Relaxed surfaces of Sb4Se14W7 (P-3)

Miller indices refer to the conventional cell with roughly a = 8.6 Å, c = 18.8 Å. A slab's termination, or an adsorbate's site, needn't be the most stable one. Unless it was free, the lattice is the bulk crystal's, which may come from another functional.

A (0001) slab (8 Sb, 28 Se and 14 W atoms), relaxed in r2SCAN+D4 with the first 21 atoms held:
50
Lattice="8.6833 0 0 -4.3417 7.52 0 0 0 29.9517" pbc="T T F"
Se 3.719 0.712 12.593
Se 0.626 1.782 12.607
Se 6.207 2.865 12.593
Se 3.099 3.943 12.593
Se 0 5.013 12.589
Se -3.111 6.087 12.607
Se 2.486 7.171 12.607
W 1.863 0.354 14.276
W 7.445 1.436 14.276
W 4.342 2.507 14.261
W 1.241 3.58 14.266
W -1.861 4.655 14.266
W 3.717 5.729 14.276
W 0.621 6.804 14.266
Se 3.726 0.717 15.939
Se 0.624 1.792 15.945
Se 6.199 2.868 15.939
Se 3.1 3.934 15.939
Se 0 5.013 15.937
Se -3.102 6.084 15.945
Se 2.478 7.164 15.945
Sb 0 5.013 7.391
Sb 6.49 1.243 7.488
Sb 2.173 1.278 7.488
Sb 4.362 4.999 7.488
Sb -0.024 2.549 8.978
Sb 4.342 2.507 9.04
Sb 2.146 6.225 8.978
Sb -2.122 6.267 8.978
Se 1.861 0.358 19.241
Se 7.443 1.432 19.241
Se 4.342 2.507 19.241
Se 1.24 3.581 19.241
Se -1.86 4.655 19.241
Se 3.721 5.729 19.241
Se 0.62 6.804 19.241
W 3.721 0.716 20.913
W 0.62 1.79 20.913
W 6.203 2.865 20.913
W 3.101 3.939 20.913
W 0 5.013 20.913
W -3.101 6.088 20.913
W 2.481 7.162 20.913
Se 1.861 0.358 22.584
Se 7.443 1.432 22.584
Se 4.342 2.507 22.583
Se 1.24 3.581 22.584
Se -1.861 4.655 22.584
Se 3.722 5.73 22.584
Se 0.62 6.804 22.584

A (0001) slab (8 Sb, 28 Se and 14 W atoms), relaxed in r2SCAN+D4:
50
Lattice="8.6833 0 0 -4.3417 7.52 0 0 0 30.1685" pbc="T T F"
Se 1.864 0.356 7.37
Se 7.443 1.436 7.37
Se 4.342 2.507 7.378
Se 1.242 3.586 7.376
Se -1.857 4.652 7.376
Se 3.718 5.728 7.37
Se 0.616 6.803 7.376
W 3.721 0.716 9.048
W 0.625 1.791 9.039
W 6.203 2.865 9.048
W 3.101 3.94 9.048
W -3.103 6.084 9.039
W 2.479 7.166 9.039
W 0 5.013 9.053
Se 1.856 0.349 10.708
Se 7.453 1.433 10.708
Se 4.342 2.507 10.725
Se 1.243 3.577 10.722
Se -1.866 4.655 10.722
Se 3.716 5.738 10.708
Se 0.623 6.808 10.722
Sb 0 5.013 14.224
Sb 6.454 1.239 14.353
Sb 2.188 1.311 14.353
Sb 4.383 4.969 14.353
Sb -0.041 2.551 15.816
Sb 2.154 6.209 15.816
Sb -2.112 6.281 15.816
Sb 4.342 2.507 15.945
Se 3.719 0.712 19.446
Se 6.207 2.865 19.446
Se 3.099 3.943 19.446
Se 0 5.013 19.443
Se 0.626 1.782 19.46
Se -3.111 6.087 19.46
Se 2.486 7.171 19.46
W 1.863 0.354 21.129
W 7.445 1.436 21.129
W 4.342 2.507 21.115
W 1.241 3.58 21.12
W -1.861 4.655 21.12
W 3.717 5.729 21.129
W 0.621 6.804 21.12
Se 3.726 0.717 22.792
Se 0.624 1.792 22.799
Se 6.199 2.868 22.792
Se 3.1 3.934 22.792
Se 0 5.013 22.79
Se -3.102 6.084 22.799
Se 2.478 7.164 22.799
